Relaxed point defects in BaSrAu4O8 (I-4)

Each is one defect in a periodic cell, named by the atoms that it adds and removes. Nearby atoms may have rearranged, and its site needn't be the most stable one. Unless it was free, the lattice is the bulk crystal's, which may come from another functional.

O in place of one Ba atom (Au20Ba4O41Sr5, charge +2), loosely relaxed in r2SCAN:
70
Lattice="0 0 -10.2397 9.5097 3.1699 -5.1199 3.1699 -9.5097 -5.1199" pbc="T T T"
Au 11.09 -6.346 -19.197
O 10.537 -4.621 -18.347
Au 9.569 -4.729 -16.599
Au 9.472 -1.594 -16.619
O 11.219 -3.959 -15.818
O 7.754 -2.273 -15.842
Ba 6.362 -6.345 -15.327
O 8.598 1.468 -14.886
O 4.095 -7.788 -14.848
O 11.078 -6.719 -14.777
O 8.635 -4.881 -14.84
O 10.359 -1.39 -14.845
Au 7.937 -3.176 -14.063
Au 4.755 -3.131 -14.073
Au 11.084 -3.077 -14.052
O 7.438 -7.814 -13.257
O 7.358 -1.436 -13.252
O 5.337 -4.858 -13.24
O 11.696 -4.746 -13.211
Sr 9.573 -6.239 -12.755
Sr 3.205 -6.453 -12.69
Sr 9.508 0.102 -12.727
O 4.717 -8.515 -12.358
O 4.626 -2.116 -12.354
O 7.938 2.126 -12.405
O 1.712 -4.239 -12.336
O 8.069 -4.145 -12.315
O 10.994 -2.079 -12.325
Au 6.228 1.527 -11.621
Au 6.408 -7.894 -11.537
Au 6.325 -4.731 -11.507
Au 6.371 -1.583 -11.522
O 8.095 -7.15 -10.751
O 4.557 0.83 -10.762
O 4.619 -5.437 -10.736
O 10.991 -5.413 -10.72
O 1.699 -0.884 -10.742
O 8.097 -0.927 -10.734
Ba 3.162 -3.163 -10.267
Ba 9.56 -3.156 -10.225
O 7.237 1.618 -9.861
O 5.508 -8.012 -9.776
O 7.246 -4.547 -9.727
O 5.46 -1.765 -9.745
Au 4.778 -6.362 -8.975
Au 7.91 -6.265 -8.963
Au 4.766 -0.056 -8.972
Au 1.597 0.014 -8.952
Au 7.953 -0.035 -8.951
O 4.176 -4.635 -8.145
O 2.164 -1.721 -8.138
O 8.495 -1.741 -8.122
Sr 6.333 -3.186 -7.658
O 4.911 -7.309 -7.216
O 7.836 -5.332 -7.191
O 4.859 -1.008 -7.221
O 7.797 0.978 -7.239
Au 3.181 -7.879 -6.389
Au 3.238 -4.734 -6.388
Au 3.122 -1.601 -6.387
Au 9.52 1.576 -6.415
O 4.948 -4.061 -5.605
O 1.468 -2.344 -5.591
Ba 6.322 0.006 -5.125
O 2.359 -4.91 -4.606
O 4.046 -1.439 -4.627
Au 1.612 -3.236 -3.826
O 5.22 1.458 -3.066
O 1.022 -1.552 -2.992
Sr 3.021 -0.001 -2.66

O in place of one Ba atom (Au20Ba4O41Sr5, charge -2), loosely relaxed in r2SCAN:
70
Lattice="0 0 -10.2397 9.5097 3.1699 -5.1199 3.1699 -9.5097 -5.1199" pbc="T T T"
Au 11.087 -6.367 -19.204
O 10.543 -4.615 -18.358
Au 9.577 -4.722 -16.6
Au 9.46 -1.59 -16.616
O 7.722 -2.256 -15.851
O 11.221 -3.884 -15.835
Ba 6.379 -6.37 -15.335
O 8.606 1.434 -14.87
O 4.094 -7.761 -14.827
O 11.08 -6.726 -14.791
O 8.621 -4.874 -14.841
O 10.31 -1.328 -14.816
Au 7.93 -3.162 -14.07
Au 4.764 -3.146 -14.069
Au 11.074 -3.025 -14.04
O 7.449 -7.809 -13.282
O 7.339 -1.409 -13.265
O 5.347 -4.892 -13.247
O 11.692 -4.724 -13.219
Sr 9.665 -6.236 -12.836
Sr 3.204 -6.48 -12.673
Sr 9.502 0.138 -12.704
O 7.932 2.094 -12.404
O 4.717 -8.499 -12.341
O 1.726 -4.266 -12.309
O 8.089 -4.141 -12.325
O 4.599 -2.14 -12.341
O 10.977 -2.036 -12.296
Au 6.201 1.505 -11.613
Au 6.436 -7.884 -11.545
Au 6.339 -4.73 -11.512
Au 6.355 -1.584 -11.529
O 8.134 -7.121 -10.776
O 1.725 -0.881 -10.753
O 8.082 -0.919 -10.757
O 4.505 0.784 -10.775
O 4.625 -5.426 -10.739
O 10.973 -5.408 -10.736
Ba 3.134 -3.173 -10.25
Ba 9.582 -3.148 -10.231
O 5.55 -8.027 -9.764
O 7.058 1.65 -9.756
O 7.266 -4.527 -9.729
O 5.452 -1.805 -9.742
Au 4.794 -6.359 -8.974
Au 7.919 -6.267 -8.969
Au 4.756 -0.079 -8.973
Au 7.925 -0.024 -8.965
Au 1.606 0.026 -8.949
O 4.201 -4.596 -8.15
O 8.521 -1.772 -8.142
O 2.164 -1.737 -8.143
Sr 6.352 -3.186 -7.667
O 4.93 -7.314 -7.212
O 7.816 -5.342 -7.185
O 4.894 -1.031 -7.21
O 7.78 0.975 -7.222
Au 3.175 -7.86 -6.383
Au 3.251 -4.73 -6.382
Au 3.126 -1.613 -6.382
Au 9.53 1.57 -6.414
O 4.984 -4.068 -5.607
O 1.465 -2.381 -5.594
Ba 6.317 0.04 -5.135
O 2.392 -4.967 -4.581
O 4.06 -1.441 -4.616
Au 1.63 -3.267 -3.812
O 5.19 1.435 -3.095
O 1.036 -1.55 -3.001
Sr 2.999 -0.012 -2.678

O in place of one Ba atom (Au20Ba4O41Sr5, charge +1, atomic moments summing to 2.7 μB), loosely relaxed in r2SCAN:
70
Lattice="0 0 -10.2397 9.5097 3.1699 -5.1199 3.1699 -9.5097 -5.1199" pbc="T T T"
Au 11.09 -6.347 -19.208
O 10.526 -4.609 -18.362
Au 9.572 -4.732 -16.605
Au 9.459 -1.596 -16.614
O 11.219 -3.963 -15.826
O 7.751 -2.295 -15.832
Ba 6.361 -6.346 -15.338
O 4.082 -7.775 -14.864
O 8.606 1.458 -14.878
O 11.228 -6.746 -14.826
O 8.664 -4.919 -14.824
O 10.363 -1.39 -14.846
Au 7.945 -3.204 -14.054
Au 4.759 -3.13 -14.069
Au 11.081 -3.082 -14.06
O 7.43 -7.796 -13.256
O 5.334 -4.876 -13.251
O 11.636 -4.76 -13.198
O 7.379 -1.451 -13.246
Sr 3.203 -6.431 -12.722
Sr 9.544 -6.264 -12.704
Sr 9.509 0.113 -12.737
O 4.7 -8.488 -12.365
O 7.96 2.133 -12.409
O 1.699 -4.231 -12.338
O 8.072 -4.174 -12.308
O 4.63 -2.118 -12.345
O 10.98 -2.086 -12.337
Au 6.242 1.543 -11.627
Au 6.398 -7.892 -11.535
Au 6.312 -4.738 -11.509
Au 6.38 -1.581 -11.516
O 1.712 -0.878 -10.751
O 4.565 0.84 -10.757
O 8.091 -7.16 -10.733
O 4.598 -5.44 -10.743
O 10.966 -5.408 -10.733
O 8.102 -0.907 -10.726
Ba 3.164 -3.155 -10.266
Ba 9.548 -3.154 -10.232
O 7.353 1.651 -9.891
O 5.507 -8.026 -9.77
O 7.235 -4.555 -9.724
O 5.467 -1.762 -9.733
Au 4.771 -6.368 -8.979
Au 1.596 0.028 -8.959
Au 4.777 -0.045 -8.962
Au 7.91 -6.266 -8.949
Au 7.967 -0.043 -8.925
O 4.171 -4.635 -8.155
O 8.473 -1.764 -8.113
O 2.169 -1.71 -8.148
Sr 6.311 -3.184 -7.659
O 4.907 -7.324 -7.222
O 7.835 -5.319 -7.185
O 4.873 -1.004 -7.208
O 7.779 0.987 -7.221
Au 3.162 -7.879 -6.397
Au 3.226 -4.729 -6.399
Au 3.12 -1.587 -6.387
Au 9.522 1.581 -6.41
O 4.938 -4.056 -5.609
O 1.456 -2.326 -5.596
Ba 6.322 -0.006 -5.101
O 2.347 -4.909 -4.612
O 4.037 -1.432 -4.616
Au 1.607 -3.224 -3.832
O 5.206 1.449 -3.053
O 1.006 -1.536 -3.002
Sr 3.027 -0.012 -2.643

O in place of one Ba atom (Au20Ba4O41Sr5, charge -1, atomic moments summing to 0.9 μB), loosely relaxed in r2SCAN:
70
Lattice="0 0 -10.2397 9.5097 3.1699 -5.1199 3.1699 -9.5097 -5.1199" pbc="T T T"
Au 11.085 -6.356 -19.202
O 10.519 -4.607 -18.364
Au 9.562 -4.729 -16.605
Au 9.461 -1.586 -16.61
O 11.223 -3.944 -15.837
O 7.739 -2.282 -15.835
Ba 6.339 -6.361 -15.336
O 11.298 -6.764 -14.882
O 8.608 1.444 -14.864
O 4.069 -7.765 -14.846
O 8.642 -4.918 -14.825
O 10.341 -1.36 -14.833
Au 7.945 -3.192 -14.055
Au 4.762 -3.134 -14.064
Au 11.071 -3.066 -14.052
O 7.466 -7.791 -13.281
O 5.34 -4.883 -13.247
O 11.616 -4.783 -13.216
O 7.369 -1.433 -13.249
Sr 3.191 -6.459 -12.69
Sr 9.571 -6.243 -12.734
Sr 9.534 0.115 -12.729
O 7.954 2.117 -12.4
O 4.708 -8.5 -12.345
O 1.71 -4.238 -12.317
O 8.082 -4.162 -12.306
O 4.621 -2.123 -12.338
O 10.967 -2.066 -12.308
Au 6.225 1.55 -11.62
Au 6.428 -7.887 -11.545
Au 6.323 -4.739 -11.506
Au 6.373 -1.583 -11.517
O 8.128 -7.142 -10.751
O 1.72 -0.878 -10.761
O 4.544 0.831 -10.773
O 4.606 -5.43 -10.743
O 10.95 -5.42 -10.731
O 8.094 -0.904 -10.727
Ba 3.148 -3.166 -10.254
Ba 9.575 -3.145 -10.229
O 7.303 1.677 -9.863
O 5.528 -8.039 -9.773
O 7.25 -4.548 -9.722
O 5.466 -1.785 -9.735
Au 4.771 -6.371 -8.983
Au 7.908 -6.269 -8.952
Au 4.782 -0.053 -8.973
Au 1.605 0.035 -8.957
Au 7.956 -0.034 -8.926
O 4.177 -4.608 -8.155
O 2.176 -1.718 -8.151
O 8.476 -1.757 -8.123
Sr 6.31 -3.203 -7.655
O 4.895 -7.33 -7.224
O 7.794 -5.341 -7.178
O 4.898 -1.011 -7.215
O 7.773 0.995 -7.223
Au 3.146 -7.887 -6.399
Au 3.229 -4.729 -6.387
Au 3.122 -1.589 -6.385
Au 9.526 1.584 -6.413
O 4.955 -4.058 -5.603
O 1.446 -2.324 -5.594
Ba 6.323 0.009 -5.111
O 2.368 -4.941 -4.584
O 4.053 -1.431 -4.613
Au 1.614 -3.233 -3.822
O 5.209 1.442 -3.058
O 0.979 -1.518 -3.03
Sr 2.986 -0.017 -2.679

O in place of one Sr atom (Au20Ba5O41Sr4, charge +2), loosely relaxed in r2SCAN:
70
Lattice="0 0 -10.2397 9.5097 3.1699 -5.1199 3.1699 -9.5097 -5.1199" pbc="T T T"
Au 11.078 -6.434 -19.197
O 10.316 -4.794 -18.375
Au 9.43 -4.825 -16.609
Au 9.396 -1.606 -16.629
O 11.068 -4.096 -15.808
O 7.73 -2.331 -15.847
Ba 6.186 -6.404 -15.239
O 4.05 -7.955 -14.93
O 10.353 -1.423 -14.88
O 8.683 1.411 -14.875
O 8.535 -4.939 -14.836
Au 7.951 -3.2 -14.052
Au 4.791 -3.112 -14.06
Au 11.038 -3.128 -14.091
O 7.432 -7.85 -13.256
O 11.617 -4.861 -13.272
O 7.418 -1.44 -13.258
O 5.515 -4.759 -13.226
Sr 9.516 -6.346 -12.816
Sr 9.535 -0.004 -12.803
O 4.768 -8.652 -12.392
O 2.589 -5.092 -12.355
O 1.606 -4.1 -12.418
O 11.032 -2.116 -12.378
O 8.027 2.075 -12.36
O 8.145 -4.123 -12.298
O 4.673 -2.117 -12.337
Au 6.423 -7.963 -11.548
Au 6.424 -4.728 -11.476
Au 6.427 -1.572 -11.521
Au 6.286 1.533 -11.518
O 1.76 -1.003 -10.782
O 8.088 -7.2 -10.738
O 10.915 -5.523 -10.745
O 8.131 -0.891 -10.725
O 4.584 0.86 -10.709
O 4.788 -5.41 -10.632
Ba 3.148 -9.358 -10.381
Ba 3.256 -3.305 -10.286
Ba 9.661 -3.17 -10.164
O 5.507 -8.133 -9.769
O 5.502 -1.782 -9.761
O 7.244 1.743 -9.774
O 7.341 -4.618 -9.713
Au 1.643 -0.08 -9.016
Au 4.809 -0.085 -8.96
Au 7.913 0.044 -8.968
Au 4.849 -6.431 -8.949
Au 7.913 -6.358 -8.933
O 2.271 -1.793 -8.199
O 4.298 -4.695 -8.119
O 8.448 -1.704 -8.14
Sr 6.368 -3.208 -7.682
O 4.857 -7.449 -7.235
O 7.714 -5.447 -7.168
O 4.947 -1.09 -7.225
O 7.767 1.038 -7.229
Au 3.112 -8.009 -6.423
Au 3.255 -4.706 -6.43
Au 3.183 -1.615 -6.436
Au 9.527 1.586 -6.438
O 1.409 -2.157 -5.694
O 4.951 -4.029 -5.603
Ba 6.331 -0.003 -5.114
O 2.24 -4.737 -4.751
O 4.014 -1.451 -4.62
Au 1.56 -3.078 -3.956
O 0.947 -1.386 -3.075
O 5.28 1.401 -3.01
Sr 3.161 -0.033 -2.552

O in place of one Sr atom (Au20Ba5O41Sr4, charge -2), loosely relaxed in r2SCAN:
70
Lattice="0 0 -10.2397 9.5097 3.1699 -5.1199 3.1699 -9.5097 -5.1199" pbc="T T T"
Au 11.09 -6.448 -19.203
O 10.267 -4.756 -18.363
O 11.217 -3.704 -18.408
Au 9.448 -1.544 -16.674
Au 9.363 -4.839 -16.52
O 7.766 -2.342 -15.872
O 11.021 -4.055 -15.768
Ba 6.128 -6.398 -15.202
O 4.058 -7.972 -14.905
O 10.363 -1.373 -14.882
O 8.698 1.384 -14.878
O 8.463 -4.961 -14.743
Au 4.802 -3.083 -14.067
Au 7.952 -3.161 -14.039
Au 11.015 -3.088 -14.048
O 7.45 -7.837 -13.252
O 11.588 -4.843 -13.257
O 7.439 -1.368 -13.269
O 5.527 -4.748 -13.23
Sr 9.495 -6.285 -12.774
Sr 9.581 0.044 -12.825
O 4.783 -8.726 -12.372
O 1.582 -3.91 -12.368
O 4.675 -2.074 -12.351
O 8.163 -4.047 -12.256
O 11.012 -2.031 -12.335
O 8.031 2.082 -12.341
Au 6.434 -7.967 -11.541
Au 6.436 -4.699 -11.456
Au 6.429 -1.529 -11.534
Au 6.269 1.556 -11.518
O 1.787 -1.004 -10.828
O 8.118 -7.181 -10.737
O 4.777 -5.496 -10.705
O 10.885 -5.49 -10.728
O 8.126 -0.814 -10.738
O 4.558 0.88 -10.718
Ba 3.136 -9.304 -10.384
Ba 3.235 -3.368 -10.397
Ba 9.673 -3.042 -10.176
O 5.515 -8.139 -9.753
O 5.486 -1.783 -9.781
O 7.213 1.815 -9.76
O 7.347 -4.583 -9.668
Au 1.675 -0.117 -9.033
Au 4.811 -0.078 -8.969
Au 7.892 0.104 -8.966
Au 4.842 -6.418 -8.948
Au 7.896 -6.353 -8.918
O 4.279 -4.656 -8.161
O 2.32 -1.856 -8.245
O 8.423 -1.657 -8.149
Sr 6.378 -3.221 -7.679
O 4.861 -7.433 -7.207
O 4.978 -1.087 -7.237
O 7.734 1.092 -7.223
O 7.637 -5.477 -7.132
Au 3.192 -1.615 -6.455
Au 9.523 1.627 -6.457
Au 3.104 -8.001 -6.405
Au 3.263 -4.652 -6.42
O 1.414 -2.15 -5.711
O 4.987 -4.004 -5.613
Ba 6.351 -0.014 -5.137
O 2.332 -4.69 -4.671
O 4.024 -1.399 -4.631
Au 1.534 -3.036 -3.917
O 0.883 -1.298 -3.124
O 5.279 1.378 -3.024
Sr 3.131 -0.018 -2.574

O in place of one Sr atom (Au20Ba5O41Sr4, charge +1, atomic moments summing to 2.7 μB), loosely relaxed in r2SCAN:
70
Lattice="0 0 -10.2397 9.5097 3.1699 -5.1199 3.1699 -9.5097 -5.1199" pbc="T T T"
Au 11.082 -6.43 -19.193
O 10.345 -4.777 -18.362
Au 9.43 -4.83 -16.604
Au 9.394 -1.63 -16.616
O 11.068 -4.086 -15.814
O 7.726 -2.324 -15.837
Ba 6.188 -6.403 -15.263
O 4.036 -7.934 -14.914
O 10.377 -1.415 -14.885
O 8.687 1.403 -14.868
O 8.531 -4.953 -14.827
Au 4.792 -3.115 -14.062
Au 11.039 -3.13 -14.082
Au 7.959 -3.204 -14.043
O 7.417 -7.831 -13.266
O 11.615 -4.869 -13.271
O 5.537 -4.763 -13.253
O 7.407 -1.443 -13.254
Sr 9.512 -6.347 -12.818
Sr 9.53 -0.005 -12.799
O 1.621 -4.213 -12.475
O 4.76 -8.643 -12.387
O 2.604 -5.126 -12.41
O 11.031 -2.109 -12.372
O 8.151 -4.122 -12.285
O 4.657 -2.135 -12.324
O 8.036 2.083 -12.349
Au 6.413 -7.954 -11.549
Au 6.41 -4.725 -11.481
Au 6.419 -1.575 -11.513
Au 6.29 1.533 -11.516
O 1.766 -0.996 -10.779
O 8.077 -7.198 -10.742
O 4.744 -5.477 -10.715
O 10.916 -5.523 -10.742
O 8.133 -0.902 -10.723
O 4.582 0.855 -10.717
Ba 3.133 -9.356 -10.359
Ba 3.278 -3.254 -10.223
Ba 9.658 -3.176 -10.168
O 5.499 -8.135 -9.769
O 7.246 1.736 -9.76
O 7.299 -4.61 -9.703
O 5.506 -1.782 -9.739
Au 4.83 -6.421 -8.972
Au 1.636 -0.068 -9.011
Au 4.813 -0.071 -8.955
Au 7.918 0.03 -8.959
Au 7.899 -6.353 -8.937
O 4.297 -4.67 -8.154
O 2.265 -1.784 -8.187
O 8.459 -1.733 -8.135
Sr 6.371 -3.21 -7.677
O 4.855 -7.424 -7.236
O 7.712 -5.45 -7.169
O 4.953 -1.07 -7.212
O 7.773 1.02 -7.215
Au 3.114 -8.008 -6.424
Au 3.261 -4.695 -6.447
Au 3.191 -1.605 -6.424
Au 9.534 1.584 -6.436
O 1.408 -2.146 -5.688
O 4.959 -4.02 -5.615
Ba 6.334 0.009 -5.101
O 2.264 -4.738 -4.751
O 4.03 -1.442 -4.611
Au 1.571 -3.072 -3.967
O 0.944 -1.372 -3.083
O 5.283 1.404 -3.014
Sr 3.16 -0.019 -2.556

O in place of one Sr atom (Au20Ba5O41Sr4, charge -1, atomic moments summing to 0.9 μB), loosely relaxed in r2SCAN:
70
Lattice="0 0 -10.2397 9.5097 3.1699 -5.1199 3.1699 -9.5097 -5.1199" pbc="T T T"
Au 11.112 -6.46 -19.237
O 10.488 -4.735 -18.252
O 11.388 -3.722 -18.339
Au 9.436 -1.551 -16.676
Au 9.374 -4.786 -16.513
O 7.743 -2.332 -15.884
O 11.045 -4.091 -15.744
Ba 6.123 -6.4 -15.206
O 4.029 -7.952 -14.88
O 10.351 -1.379 -14.886
O 8.651 1.388 -14.895
O 8.458 -4.948 -14.788
Au 7.934 -3.155 -14.061
Au 4.78 -3.093 -14.061
Au 11.014 -3.086 -14.049
O 7.437 -7.826 -13.255
O 11.595 -4.834 -13.25
O 7.421 -1.381 -13.279
O 5.509 -4.757 -13.23
Sr 9.498 -6.308 -12.795
Sr 9.579 0.044 -12.824
O 4.766 -8.689 -12.367
O 1.586 -3.968 -12.366
O 8.054 2.108 -12.36
O 8.15 -4.06 -12.287
O 4.662 -2.074 -12.35
O 10.99 -2.049 -12.34
Au 6.427 -7.945 -11.536
Au 6.422 -4.701 -11.463
Au 6.413 -1.529 -11.542
Au 6.291 1.567 -11.53
O 1.773 -0.99 -10.814
O 8.122 -0.826 -10.757
O 8.118 -7.167 -10.732
O 4.764 -5.495 -10.707
O 10.889 -5.471 -10.721
O 4.583 0.9 -10.729
Ba 3.226 -3.349 -10.389
Ba 3.175 -9.349 -10.34
Ba 9.594 -3.047 -10.26
O 5.483 -1.771 -9.782
O 7.231 1.803 -9.769
O 5.521 -8.117 -9.744
O 7.352 -4.572 -9.675
Au 1.662 -0.097 -9.019
Au 4.808 -0.062 -8.976
Au 7.904 0.085 -8.979
Au 4.839 -6.403 -8.943
Au 7.918 -6.328 -8.918
O 4.247 -4.653 -8.151
O 2.303 -1.839 -8.24
O 8.441 -1.683 -8.17
Sr 6.338 -3.204 -7.688
O 4.857 -7.417 -7.199
O 4.949 -1.07 -7.244
O 7.746 1.068 -7.235
O 7.67 -5.428 -7.136
Au 9.523 1.622 -6.46
Au 3.108 -7.985 -6.401
Au 3.236 -4.675 -6.408
Au 3.175 -1.618 -6.449
O 1.41 -2.181 -5.698
O 4.953 -4.022 -5.603
Ba 6.311 -0.028 -5.15
O 2.277 -4.756 -4.666
O 4.008 -1.408 -4.628
Au 1.538 -3.079 -3.904
O 0.912 -1.334 -3.103
O 5.307 1.403 -3.034
Sr 3.147 -0.008 -2.565

O in place of one Sr atom (Au20Ba5O41Sr4, charge -3, atomic moments summing to 0.9 μB), loosely relaxed in r2SCAN:
70
Lattice="0 0 -10.2397 9.5097 3.1699 -5.1199 3.1699 -9.5097 -5.1199" pbc="T T T"
Au 11.104 -6.475 -19.234
O 11.248 -3.683 -18.413
O 10.299 -4.743 -18.345
Au 9.452 -1.548 -16.668
Au 9.356 -4.821 -16.511
O 7.768 -2.34 -15.859
O 11.036 -4.024 -15.765
Ba 12.606 -6.13 -15.546
Ba 6.145 -6.393 -15.213
O 4.072 -7.973 -14.93
O 10.366 -1.367 -14.875
O 8.747 1.293 -14.903
O 8.44 -4.967 -14.699
Au 4.8 -3.079 -14.064
Au 7.947 -3.16 -14.017
Au 11.023 -3.079 -14.043
O 7.446 -7.834 -13.254
O 11.601 -4.845 -13.28
O 7.433 -1.353 -13.26
O 5.517 -4.746 -13.228
Sr 9.502 -6.28 -12.775
Sr 9.569 0.043 -12.824
O 4.78 -8.725 -12.384
O 1.579 -3.893 -12.367
O 4.665 -2.072 -12.347
O 11.01 -2.03 -12.319
O 8.022 2.042 -12.342
O 8.157 -4.032 -12.231
Au 6.428 -7.963 -11.548
Au 6.426 -4.692 -11.453
Au 6.423 -1.525 -11.524
Au 6.258 1.544 -11.505
O 10.889 -5.483 -10.777
O 1.799 -1.011 -10.841
O 8.112 -7.178 -10.747
O 4.763 -5.493 -10.712
O 8.13 -0.83 -10.726
O 4.523 0.861 -10.711
Ba 3.227 -3.365 -10.39
Ba 9.693 -3.069 -10.148
O 5.495 -8.142 -9.768
O 5.48 -1.795 -9.767
O 7.334 -4.572 -9.666
O 7.206 1.807 -9.74
Au 4.841 -6.415 -8.956
Au 1.671 -0.12 -9.045
Au 4.801 -0.085 -8.961
Au 7.889 0.095 -8.958
Au 7.889 -6.35 -8.922
O 4.284 -4.654 -8.159
O 2.322 -1.854 -8.243
O 8.427 -1.667 -8.143
Sr 6.391 -3.221 -7.67
O 4.878 -7.424 -7.216
O 4.986 -1.087 -7.219
O 7.734 1.082 -7.219
O 7.625 -5.477 -7.139
Au 3.195 -1.612 -6.45
Au 9.536 1.602 -6.47
Au 3.111 -8.004 -6.431
Au 3.264 -4.647 -6.414
O 1.412 -2.143 -5.719
O 4.993 -3.996 -5.61
Ba 6.367 0.009 -5.119
O 2.337 -4.682 -4.662
O 4.026 -1.392 -4.627
Au 1.532 -3.023 -3.923
O 0.877 -1.274 -3.152
O 5.259 1.377 -3.026
Sr 3.126 -0.01 -2.579

O in place of one Au atom (Au19Ba5O41Sr5, charge +1, atomic moments summing to 1.7 μB), loosely relaxed in r2SCAN:
70
Lattice="0 0 -10.2397 9.5097 3.1699 -5.1199 3.1699 -9.5097 -5.1199" pbc="T T T"
Au 11.093 -6.379 -19.209
O 10.548 -4.628 -18.374
Au 9.556 -4.75 -16.637
Au 9.488 -1.577 -16.625
O 11.277 -4.039 -15.852
O 7.768 -2.287 -15.874
Ba 6.331 -6.379 -15.352
O 8.636 -4.924 -14.865
O 8.624 1.428 -14.891
O 4.008 -7.751 -14.843
O 10.378 -1.431 -14.839
Au 4.717 -3.165 -14.128
Au 7.913 -3.217 -14.097
Au 11.059 -3.167 -14.082
O 5.285 -4.899 -13.262
O 11.66 -4.901 -13.27
O 7.329 -1.465 -13.295
O 7.347 -7.821 -13.248
Sr 9.494 -6.346 -12.806
Sr 9.469 0.029 -12.795
Sr 3.174 -6.346 -12.74
O 8.022 -4.212 -12.359
O 10.715 -2.256 -12.412
O 4.597 -2.211 -12.38
O 4.603 -8.486 -12.323
O 1.738 -4.142 -12.265
O 8.028 2.14 -12.347
Au 6.35 -1.594 -11.557
Au 6.349 -7.901 -11.514
Au 6.282 -4.76 -11.511
Au 6.275 1.561 -11.537
O 8.049 -0.891 -10.759
O 8.065 -7.201 -10.748
O 10.912 -5.462 -10.747
O 1.741 -0.863 -10.738
O 4.57 0.854 -10.748
O 4.594 -5.389 -10.614
Ba 9.498 3.136 -10.257
Ba 9.487 -3.21 -10.217
Ba 3.15 -3.136 -10.178
O 5.453 -1.757 -9.767
O 7.176 1.742 -9.754
O 5.413 -8.05 -9.731
O 7.221 -4.577 -9.748
Au 7.907 -6.295 -8.965
Au 4.743 -0.056 -8.963
Au 1.55 0.047 -8.95
Au 7.902 0.047 -8.98
Au 4.811 -6.359 -8.852
O 8.558 -1.676 -8.162
O 2.094 -1.719 -8.137
O 4.317 -4.567 -7.918
Sr 6.481 -3.063 -7.742
O 4.897 -7.415 -7.169
O 7.811 -5.3 -7.223
O 4.852 -1.056 -7.23
O 7.803 1.035 -7.241
O 3.929 -4.602 -6.535
Au 3.119 -7.934 -6.392
Au 3.101 -1.631 -6.411
Au 9.552 1.603 -6.416
O 5.098 -4.008 -5.75
O 1.414 -2.365 -5.614
Ba 6.316 0.011 -5.148
O 4.029 -1.45 -4.645
O 2.167 -4.929 -4.523
Au 1.598 -3.23 -3.803
O 1.024 -1.484 -3.048
O 5.289 1.459 -3.041
Sr 3.164 -0.006 -2.564

O in place of one Au atom (Au19Ba5O41Sr5, charge -1), loosely relaxed in r2SCAN:
70
Lattice="0 0 -10.2397 9.5097 3.1699 -5.1199 3.1699 -9.5097 -5.1199" pbc="T T T"
Au 11.089 -6.405 -19.205
O 10.484 -4.667 -18.386
Au 9.5 -4.784 -16.646
Au 9.477 -1.585 -16.62
O 11.222 -4.128 -15.876
O 7.783 -2.293 -15.843
Ba 6.178 -6.243 -15.394
O 3.988 -7.79 -14.858
O 8.606 -4.944 -14.853
O 10.399 -1.448 -14.852
O 8.65 1.403 -14.869
Au 7.937 -3.217 -14.065
Au 11.116 -3.175 -14.126
Au 4.802 -3.102 -14.088
O 7.326 -7.757 -13.291
O 11.646 -4.931 -13.288
O 5.314 -4.869 -13.241
O 7.392 -1.454 -13.241
Sr 3.122 -6.29 -12.828
Sr 9.475 -6.345 -12.819
Sr 9.527 0.02 -12.783
O 11.221 -2.028 -12.477
O 4.613 -8.478 -12.334
O 8.047 -4.201 -12.316
O 4.595 -2.137 -12.295
O 8.052 2.114 -12.344
O 1.721 -4.13 -12.244
Au 6.373 -7.904 -11.54
Au 6.286 -4.754 -11.496
Au 6.365 -1.563 -11.51
Au 6.285 1.569 -11.526
O 8.086 -7.207 -10.756
O 10.884 -5.483 -10.742
O 4.565 -5.433 -10.691
O 1.751 -0.865 -10.739
O 8.092 -0.866 -10.738
O 4.56 0.921 -10.74
Ba 3.163 -3.121 -10.242
Ba 9.557 -3.128 -10.229
O 5.497 -8.098 -9.745
O 7.184 -4.587 -9.705
O 5.458 -1.723 -9.723
O 7.207 1.753 -9.747
Au 7.895 -6.307 -8.961
Au 1.561 0.032 -8.951
Au 4.744 -0.005 -8.964
Au 7.914 0.046 -8.955
Au 4.723 -6.435 -8.948
O 3.966 -4.736 -8.094
O 2.132 -1.729 -8.137
O 8.463 -1.701 -8.114
Sr 6.326 -3.138 -7.594
O 4.846 -7.454 -7.232
O 7.75 -5.342 -7.214
O 4.864 -0.993 -7.22
O 7.794 1.045 -7.221
O 3.151 -4.996 -6.932
Au 3.093 -7.971 -6.404
Au 3.137 -1.655 -6.394
Au 9.557 1.614 -6.422
O 5.215 -3.853 -5.61
O 1.442 -2.401 -5.618
Ba 0.038 -0.065 -5.132
Ba 6.337 -0.021 -5.124
O 4.053 -1.409 -4.623
O 2.161 -5.043 -4.441
Au 1.611 -3.273 -3.799
O 1.053 -1.429 -3.035
O 5.313 1.444 -3.041
Sr 3.178 -0.028 -2.561
